Relaxed structures: Fm-3m Al(100) on P-4m2 InGaSb2(001) [zincblende (100)]

5 cells of Al(100) on 2 of InGaSb2(001), with [031] along [110]; the film is strained by −0.1% and −0.1% in the plane and +0.2% along its normal. The learned potential PET-MAD placed the film on the substrate, for up to three pairs of terminations. DFT then relaxed up to 6 Å on each side of the interface, with the rest of the substrate held and the rest of the film rigid, and the same atoms of each slab alone.

The interface (Al30Ga8In8Sb16), relaxed in r2SCAN+rVV10:
62
Lattice="4.4447 4.4447 0 -4.4447 4.4447 0 0 0 50.4" pbc="T T F"
Ga 2.224 2.224 7.516
Sb -2.216 4.168 7.523
Sb 2.224 4.727 7.528
In 0.003 0.003 9.309
In 0 4.449 9.313
Sb 0.005 2.225 11.044
Sb -0.005 6.671 11.045
Ga -2.222 2.222 12.512
Ga 2.222 2.222 12.512
Sb -2.222 4.445 13.999
Sb 2.222 4.445 13.999
In 0 0 15.706
In 0 4.445 15.706
Sb 0 2.222 17.414
Sb 0 6.667 17.414
Ga -2.222 2.222 18.9
Ga 2.222 2.222 18.9
Sb -2.222 4.445 20.387
Sb 2.222 4.445 20.387
In 0 0 22.094
In 0 4.445 22.094
Sb 0 2.222 23.802
Sb 0 6.667 23.802
Ga -2.222 2.222 25.288
Ga 2.222 2.222 25.288
Sb -2.23 4.421 26.765
Sb 2.236 4.469 26.766
In 0.003 4.452 28.448
In 0.004 0.006 28.497
Sb 0.353 2.259 30.2
Sb -0.379 6.643 30.195
Ga 2.204 6.65 31.11
Al 2.173 2.212 32.652
Al -0.484 3.155 32.918
Al -3.108 4.036 32.88
Al 3.023 4.829 32.882
Al 0.394 5.725 32.912
Al 0.387 1.354 34.807
Al -0.474 7.518 34.81
Al 1.327 3.982 34.872
Al -1.414 4.89 34.873
Al 2.179 6.657 34.895
Al 2.178 2.213 36.842
Al -0.494 3.105 36.843
Al 0.406 5.767 36.844
Al -3.153 3.999 36.851
Al 3.065 4.871 36.853
Al 0.401 1.324 38.847
Al 1.29 3.991 38.847
Al -1.377 4.88 38.847
Al 2.179 6.658 38.847
Al -0.488 7.547 38.847
Al 2.178 2.213 40.862
Al -0.489 3.102 40.862
Al -3.156 3.991 40.862
Al 3.067 4.88 40.862
Al 0.4 5.769 40.862
Al 0.4 1.322 42.893
Al 1.289 3.989 42.893
Al -1.378 4.878 42.893
Al 2.178 6.656 42.893
Al -0.489 7.545 42.893

The strained slab of Fm-3m Al(100) alone (Al30), relaxed in r2SCAN+rVV10:
30
Lattice="4.4447 4.4447 0 -4.4447 4.4447 0 0 0 24" pbc="T T F"
Al 2.179 2.218 7.074
Al -0.488 3.107 7.074
Al -3.155 3.996 7.074
Al 3.068 4.885 7.074
Al 0.401 5.774 7.074
Al 0.401 1.329 9.076
Al 1.29 3.996 9.076
Al -1.377 4.885 9.076
Al 2.179 6.662 9.076
Al -0.488 7.551 9.076
Al 2.179 2.218 11.048
Al -0.488 3.107 11.048
Al -3.155 3.996 11.048
Al 3.068 4.885 11.048
Al 0.401 5.774 11.048
Al 0.401 1.329 13.011
Al 1.29 3.996 13.011
Al -1.377 4.885 13.011
Al 2.179 6.663 13.011
Al -0.488 7.551 13.011
Al 2.177 2.218 15.025
Al -0.49 3.107 15.025
Al -3.157 3.996 15.025
Al 3.066 4.884 15.025
Al 0.399 5.773 15.025
Al 0.4 1.327 17.056
Al 1.289 3.994 17.056
Al -1.378 4.883 17.056
Al 2.178 6.66 17.056
Al -0.489 7.549 17.056

The interface (Al30Ga8In8Sb16), relaxed in r2SCAN+rVV10:
62
Lattice="4.4447 4.4447 0 -4.4447 4.4447 0 0 0 50.4" pbc="T T F"
In -0.002 0.01 7.56
Sb -0.004 2.684 7.711
Sb -0.002 6.226 7.71
Ga -2.228 2.229 9.256
Ga 2.219 2.226 9.255
Sb 2.245 4.449 10.782
Sb -2.244 4.451 10.783
In 0 0 12.481
In 0 4.445 12.481
Sb 0 2.222 14.188
Sb 0 6.667 14.188
Ga -2.222 2.222 15.675
Ga 2.222 2.222 15.675
Sb -2.222 4.445 17.162
Sb 2.222 4.445 17.162
In 0 0 18.869
In 0 4.445 18.869
Sb 0 2.222 20.577
Sb 0 6.667 20.577
Ga -2.222 2.222 22.063
Ga 2.222 2.222 22.063
Sb -2.222 4.445 23.55
Sb 2.222 4.445 23.55
In 0 0 25.257
In 0 4.445 25.257
Sb -0.017 2.261 26.962
Sb -0.042 6.633 26.951
Ga 2.179 6.677 28.413
Ga 2.197 2.216 28.473
Sb -2.708 4.419 29.949
Sb 2.738 4.493 29.9
In 0.045 4.326 30.769
Al -3.941 4.27 32.648
Al 2.254 5.131 32.742
Al 1.259 2.477 32.843
Al -1.372 3.293 32.941
Al -0.449 6.133 32.875
Al -0.456 1.57 34.823
Al 3.075 3.403 34.792
Al 0.421 4.271 34.833
Al -2.245 5.142 34.787
Al 1.27 6.923 34.839
Al 1.289 2.484 36.797
Al -1.354 3.37 36.797
Al -4.033 4.254 36.801
Al 2.181 5.152 36.808
Al -0.485 6.055 36.828
Al -0.483 1.597 38.803
Al 3.073 3.375 38.803
Al 0.406 4.264 38.803
Al -2.261 5.153 38.803
Al 1.295 6.93 38.803
Al 1.294 2.486 40.818
Al -1.373 3.374 40.818
Al -4.04 4.263 40.818
Al 2.182 5.152 40.818
Al -0.484 6.041 40.818
Al -0.484 1.595 42.849
Al 3.072 3.373 42.849
Al 0.405 4.262 42.849
Al -2.262 5.151 42.849
Al 1.294 6.928 42.849
